Relaxed structures: R-3m Ba3Nb2O8(01-15) on P63/mmc WSe2(0001)

1 cell of Ba3Nb2O8(01-15) on 7 of WSe2(0001), with [2-1-10] along [1-100]; the film is strained by +3.0% and −4.9% in the plane and +0.3% along its normal. The learned potential PET-MAD placed the film on the substrate, for up to three pairs of terminations. DFT then relaxed up to 6 Å on each side of the interface, with the rest of the substrate held and the rest of the film rigid, and the same atoms of each slab alone.

The interface (18 Ba, 12 Nb, 48 O, 56 Se and 28 W atoms), relaxed in r2SCAN+rVV10:
162
Lattice="0 5.7146 0 -11.5476 -2.8573 0 0 0 57.6" pbc="T T F"
Se -9.892 -1.912 6.526
Se -11.541 0.946 6.526
Se -8.242 0.946 6.526
Se -4.942 0.946 6.526
Se -1.643 0.946 6.526
Se -6.592 3.803 6.526
Se -3.293 3.803 6.526
W -11.544 -0.959 8.19
W -8.245 -0.959 8.19
W -4.945 -0.959 8.19
W -9.894 1.898 8.19
W -6.595 1.898 8.19
W -3.296 1.898 8.19
W -1.646 4.755 8.19
Se -9.894 -1.912 9.85
Se -11.544 0.945 9.85
Se -8.245 0.945 9.85
Se -4.945 0.945 9.85
Se -1.646 0.945 9.85
Se -6.595 3.803 9.85
Se -3.296 3.802 9.85
Se -8.248 -0.952 13.166
Se -4.949 -0.952 13.166
Se -9.898 1.905 13.166
Se -6.599 1.905 13.166
Se -3.299 1.905 13.166
Se 0 1.905 13.166
Se -1.65 4.762 13.166
W -9.898 -1.905 14.832
W -8.248 0.952 14.832
W -4.949 0.952 14.832
W -1.65 0.952 14.832
W -6.599 3.81 14.832
W -3.299 3.81 14.832
W 0 3.81 14.832
Se -8.248 -0.952 16.498
Se -4.949 -0.952 16.498
Se -9.898 1.905 16.498
Se -6.599 1.905 16.498
Se -3.299 1.905 16.498
Se 0 1.905 16.498
Se -1.65 4.762 16.498
Se -9.898 -1.905 19.708
Se -8.248 0.952 19.708
Se -4.949 0.952 19.708
Se -1.65 0.952 19.708
Se -6.599 3.81 19.708
Se -3.299 3.81 19.708
Se 0 3.81 19.708
W -8.248 -0.952 21.374
W -4.949 -0.952 21.374
W -9.898 1.905 21.374
W -6.599 1.905 21.374
W -3.299 1.905 21.374
W 0 1.905 21.374
W -1.65 4.762 21.374
Se -9.898 -1.905 23.04
Se -8.248 0.952 23.04
Se -4.949 0.952 23.04
Se -1.65 0.952 23.04
Se -6.599 3.81 23.04
Se -3.299 3.81 23.04
Se 0 3.81 23.04
Se -8.26 -0.982 26.332
Se -4.96 -0.987 26.314
Se -9.91 1.875 26.322
Se -6.612 1.878 26.325
Se -3.307 1.87 26.306
Se -0.007 1.874 26.33
Se -1.657 4.726 26.311
W -9.908 -1.943 27.995
W -8.263 0.927 27.993
W -4.953 0.918 27.976
W -1.668 0.909 27.979
W -6.602 3.784 27.991
W -3.306 3.775 27.978
W -0.015 3.787 27.993
Se -6.6 1.872 29.648
Se -3.307 1.87 29.637
Se -8.257 -0.981 29.658
Se -4.945 -0.982 29.652
Se -9.912 1.871 29.655
Se -0.021 1.872 29.653
Se -1.672 4.727 29.658
O -11.545 1.497 32.238
O -3.355 3.296 32.272
O -3.1 0.598 32.662
O -8.447 1.608 32.795
Ba -5.521 1.875 33.199
Ba -1.099 2.118 33.268
Ba -8.046 -1.002 33.406
Nb -10.207 1.868 33.407
Nb -3.576 4.709 33.38
O -5.437 -0.919 33.649
O -10.369 -2.098 34.037
O -10.623 0.686 34.76
O -2.708 4.222 34.961
O -7.25 3.087 35.319
O -4.399 1.602 35.453
O -7.593 0.133 35.678
O -1.252 1.666 35.985
Nb -7.67 1.766 36.535
Ba -5.295 -1.041 36.619
Ba -0.781 4.666 36.635
Ba -9.989 -1.05 36.681
Nb -3 1.813 36.651
O -9.404 1.978 37.165
O -3.211 0.359 37.755
O -3.214 3.288 37.756
O -6.463 1.801 37.93
O -8.296 -1.014 38.619
O -11.539 -2.512 38.79
O -0.015 3.276 38.798
O -5.302 -1.045 39.392
Ba -9.45 1.81 39.928
Ba -4.81 1.819 39.908
Nb -0.289 1.806 39.865
Nb -7.062 -1.034 39.994
Ba -2.541 4.67 39.951
O -2.049 1.802 40.467
O -7.353 0.431 41.065
O -7.35 3.216 41.064
O -10.602 -1.057 41.239
O -0.888 4.7 41.928
O -4.154 0.418 42.107
O -4.13 3.203 42.099
O -9.441 1.813 42.701
Nb -4.429 -1.051 43.174
Ba -8.949 -1.039 43.217
Ba -2.042 1.81 43.237
Nb -11.202 1.823 43.303
Ba -6.68 1.813 43.26
O -6.189 -1.056 43.776
O -11.492 -2.426 44.374
O -11.489 0.359 44.373
O -3.194 4.658 44.548
O -5.027 1.843 45.237
O -8.27 0.345 45.408
O -8.294 3.276 45.416
O -2.072 1.98 45.986
Ba -6.197 -1.072 46.538
Nb -8.495 1.798 46.519
Ba -1.493 4.669 46.492
Ba -10.722 -1.059 46.553
Nb -3.808 1.772 46.615
O -10.237 1.651 47.208
O -3.899 0.121 47.439
O -7.069 1.621 47.691
O -4.225 3.087 47.84
O -8.829 -1.516 48.25
O -0.911 0.692 48.456
O -1.098 3.607 49.271
O -6.054 -0.914 49.497
Ba -3.445 4.726 49.7
Nb -7.915 -1.006 49.8
Nb -1.339 1.843 49.845
Ba -6.001 1.881 49.951
Ba -10.387 2.143 49.962
O -3.144 1.637 50.384
O -8.377 0.62 50.477
O -8.082 3.313 50.94
O -0.108 1.349 51.071

The strained slab of R-3m Ba3Nb2O8(01-15) alone (18 Ba, 12 Nb and 48 O atoms), relaxed in r2SCAN+rVV10:
78
Lattice="0 5.7146 0 -11.5476 -2.8573 0 0 0 32" pbc="T T F"
O -11.392 2.243 6.526
O -3.409 0.313 6.641
O -3.105 3.017 7.124
O -8.363 1.991 7.211
Ba -1.104 1.475 7.64
Ba -5.504 1.748 7.647
Nb -10.159 1.777 7.756
Nb -3.586 4.641 7.785
Ba -8.061 -1.102 7.88
O -5.448 -1.177 8.075
O -10.4 0.02 8.348
O -10.592 2.935 9.134
O -2.689 -0.54 9.342
O -7.27 0.52 9.748
O -4.422 2.022 9.898
O -7.596 3.483 10.127
O -1.253 1.969 10.392
Ba -5.3 -1.047 11.049
Nb -7.682 1.84 10.965
Ba -0.777 4.669 11.028
Ba -10.003 -1.054 11.101
Nb -2.999 1.813 11.068
O -9.42 1.637 11.586
O -3.213 0.34 12.171
O -3.216 3.269 12.172
O -6.465 1.782 12.346
O -8.299 -1.033 13.035
O -11.541 -2.531 13.206
O -0.018 3.257 13.214
O -5.304 -1.064 13.808
Ba -9.453 1.791 14.344
Ba -4.812 1.8 14.324
Nb -0.292 1.787 14.281
Nb -7.065 -1.053 14.41
Ba -2.544 4.651 14.367
O -2.052 1.783 14.883
O -7.355 0.412 15.481
O -7.352 3.197 15.48
O -10.604 -1.075 15.655
O -0.891 4.682 16.344
O -4.157 0.4 16.523
O -4.133 3.184 16.515
O -9.444 1.794 17.117
Ba -8.952 -1.057 17.633
Nb -4.431 -1.07 17.59
Nb -11.204 1.805 17.719
Ba -6.683 1.794 17.676
Ba -2.044 1.791 17.653
O -6.191 -1.074 18.192
O -11.495 -2.445 18.79
O -11.492 0.34 18.789
O -3.196 4.639 18.964
O -5.03 1.824 19.653
O -8.272 0.327 19.824
O -8.296 3.257 19.832
O -2.074 1.961 20.402
Nb -8.498 1.779 20.935
Ba -1.496 4.65 20.908
Ba -10.725 -1.077 20.969
Ba -6.199 -1.091 20.954
Nb -3.811 1.754 21.032
O -10.24 1.632 21.624
O -3.901 0.102 21.855
O -7.072 1.603 22.107
O -4.228 3.068 22.256
O -8.831 -1.534 22.666
O -0.914 0.674 22.872
O -1.101 3.588 23.687
O -6.056 -0.933 23.913
Ba -3.448 4.707 24.116
Nb -7.918 -1.025 24.216
Nb -1.341 1.825 24.261
Ba -6.004 1.862 24.367
Ba -10.389 2.124 24.378
O -3.147 1.618 24.8
O -8.379 0.601 24.893
O -8.085 3.294 25.356
O -0.111 1.33 25.487
